Relaxed surfaces of La2SbBi (P4/mmm)

Miller indices refer to the conventional cell with roughly a = 4.7 Å, c = 6.6 Å. A slab's termination, or an adsorbate's site, needn't be the most stable one. Unless it was free, the lattice is the bulk crystal's, which may come from another functional.

A (001) slab (2 Bi, 4 La and 2 Sb atoms), relaxed in RPBE with the first 4 atoms held:
8
Lattice="4.7155 0 0 0 4.7155 0 0 0 25.6429" pbc="T T F"
Sb 2.358 2.358 6.554
La 0 0 6.654
Bi 0 0 9.904
La 2.358 2.358 9.904
Sb 2.358 2.358 13.212
La 0 0 13.257
La 2.358 2.358 16.426
Bi 0 0 16.667

A (001) slab with H added as an adsorbate (4 Bi, 1 H, 8 La and 4 Sb atoms), relaxed in RPBE with the first 8 atoms held:
17
Lattice="4.7155 4.7155 0 -4.7155 4.7155 0 0 0 25.6429" pbc="T T F"
Bi 0 0 6.478
Bi 0 4.715 6.478
La -2.358 2.358 6.703
La 2.358 2.358 6.703
La 0 0 9.904
Sb -2.358 2.358 9.904
Sb 2.358 2.358 9.904
La 0 4.715 9.904
Bi -0.001 0.009 13.239
Bi -0.001 4.707 13.239
La -2.351 7.073 13.235
La 2.353 7.073 13.175
La -0.051 0.111 16.472
La -0.051 4.605 16.472
Sb -2.336 7.073 16.623
Sb 2.147 7.073 16.586
H -0.782 2.358 17.285

A (001) slab with H added as an adsorbate (4 Bi, 1 H, 8 La and 4 Sb atoms), relaxed in RPBE with the first 8 atoms held:
17
Lattice="4.7155 4.7155 0 -4.7155 4.7155 0 0 0 25.6429" pbc="T T F"
Bi 0 0 6.478
Bi 0 4.715 6.478
La -2.358 2.358 6.703
La 2.358 2.358 6.703
La 0 0 9.904
Sb -2.358 2.358 9.904
Sb 2.358 2.358 9.904
La 0 4.715 9.904
Bi 0.007 0.007 13.247
La 2.376 2.376 13.161
Bi -0.021 4.694 13.226
La 2.338 7.054 13.23
La -0.099 4.616 16.414
La 4.589 4.589 16.487
Sb 2.214 2.214 16.587
Sb 2.256 6.972 16.643
H 3.097 3.097 17.879

A (001) slab with H added as an adsorbate (4 Bi, 1 H, 8 La and 4 Sb atoms), relaxed in RPBE with the first 8 atoms held:
17
Lattice="4.7155 4.7155 0 -4.7155 4.7155 0 0 0 25.6429" pbc="T T F"
Bi 0 0 6.478
Bi 0 4.715 6.478
La -2.358 2.358 6.703
La 2.358 2.358 6.703
La 0 0 9.904
Sb -2.358 2.358 9.904
Sb 2.358 2.358 9.904
La 0 4.715 9.904
La 2.358 2.358 13.118
Bi 0 0 13.24
La -2.358 2.358 13.226
Bi 0 4.715 13.24
La 0 0 16.435
La 0 4.715 16.435
Sb -2.358 2.358 16.653
Sb 2.358 2.358 16.729
H 2.358 2.358 18.464

A (001) slab with CO added as an adsorbate (4 Bi, 1 C, 8 La, 1 O and 4 Sb atoms), relaxed in RPBE with the first 8 atoms held:
18
Lattice="4.7155 4.7155 0 -4.7155 4.7155 0 0 0 25.6429" pbc="T T F"
Sb -2.358 2.358 6.554
Sb 2.358 2.358 6.554
La 0 0 6.654
La 0 4.715 6.654
Bi 0 0 9.904
La -2.358 2.358 9.904
La 2.358 2.358 9.904
Bi 0 4.715 9.904
Sb -2.358 7.068 13.198
Sb 2.358 7.069 13.224
La 0.006 4.705 13.255
La -0.006 9.42 13.255
La -2.358 2.357 16.425
La 2.358 2.367 16.475
Bi 0.004 0.005 16.685
Bi -0.004 4.721 16.685
C 2.358 3.399 19.048
O 2.358 3.832 20.112

A (110) slab (3 Bi, 6 La and 3 Sb atoms), relaxed in RPBE:
12
Lattice="6.6686 0 0 0 6.6687 0 0 0 22.3087" pbc="T T F"
Bi 3.334 0 7.729
Sb 0 3.334 7.823
La 3.334 3.334 7.906
La 0 0 7.956
Sb 0 0 11.154
La 3.334 0 11.154
La 0 3.334 11.154
Bi 3.334 3.334 11.154
La 0 0 14.353
La 3.334 3.334 14.403
Sb 0 3.334 14.486
Bi 3.334 0 14.58

A (110) slab with H added as an adsorbate (3 Bi, 1 H, 6 La and 3 Sb atoms), relaxed in RPBE with the first 8 atoms held:
13
Lattice="6.6686 0 0 0 6.6687 0 0 0 22.3087" pbc="T T F"
Bi 3.334 0 6.479
Sb 0 3.334 6.573
La 0 0 6.706
La 3.334 3.334 6.656
Sb 0 0 9.904
La 3.334 0 9.904
La 0 3.334 9.904
Bi 3.334 3.334 9.904
La 0.048 0.104 13.092
La 3.221 3.28 13.145
Sb 6.528 3.464 13.272
Bi 3.363 6.631 13.367
H 1.144 2.17 13.948

A (110) slab with H added as an adsorbate (3 Bi, 1 H, 6 La and 3 Sb atoms), relaxed in RPBE with the first 8 atoms held:
13
Lattice="6.6686 0 0 0 6.6687 0 0 0 22.3087" pbc="T T F"
Bi 3.334 0 6.479
Sb 0 3.334 6.573
La 0 0 6.706
La 3.334 3.334 6.656
Sb 0 0 9.904
La 3.334 0 9.904
La 0 3.334 9.904
Bi 3.334 3.334 9.904
La 0.122 6.568 13.11
Sb 6.592 3.266 13.234
La 3.227 3.465 13.162
Bi 3.486 0.162 13.364
H 1.963 5.317 13.952

A (110) slab with H added as an adsorbate (3 Bi, 1 H, 6 La and 3 Sb atoms), relaxed in RPBE with the first 8 atoms held:
13
Lattice="6.6686 0 0 0 6.6687 0 0 0 22.3087" pbc="T T F"
Bi 3.334 0 6.479
Sb 0 3.334 6.573
La 0 0 6.706
La 3.334 3.334 6.656
Sb 0 0 9.904
La 3.334 0 9.904
La 0 3.334 9.904
Bi 3.334 3.334 9.904
La 0 0.086 13.045
La 3.334 3.458 13.185
Sb 0 3.415 13.273
Bi 3.334 0.158 13.359
H 3.334 5.355 14.625

A (110) slab with CO added as an adsorbate (3 Bi, 1 C, 6 La, 1 O and 3 Sb atoms), relaxed in RPBE with the first 8 atoms held:
14
Lattice="6.6686 0 0 0 6.6687 0 0 0 22.3087" pbc="T T F"
Bi 3.334 0 6.479
Sb 0 3.334 6.573
La 0 0 6.706
La 3.334 3.334 6.656
Sb 0 0 9.904
La 3.334 0 9.904
La 0 3.334 9.904
Bi 3.334 3.334 9.904
La 6.663 0.007 13.098
La 3.323 3.349 13.216
Sb 6.659 3.34 13.237
Bi 3.329 0.01 13.352
C 2.404 4.126 15.7
O 2.018 4.452 16.732

A (110) slab with CO added as an adsorbate (3 Bi, 1 C, 6 La, 1 O and 3 Sb atoms), relaxed in RPBE with the first 8 atoms held:
14
Lattice="6.6686 0 0 0 6.6687 0 0 0 22.3087" pbc="T T F"
Bi 3.334 0 6.479
Sb 0 3.334 6.573
La 0 0 6.706
La 3.334 3.334 6.656
Sb 0 0 9.904
La 3.334 0 9.904
La 0 3.334 9.904
Bi 3.334 3.334 9.904
La 6.656 0.004 13.16
La 3.327 3.336 13.151
Sb 6.664 3.337 13.239
Bi 3.327 0.001 13.357
C 5.908 0.822 15.705
O 5.588 1.176 16.75
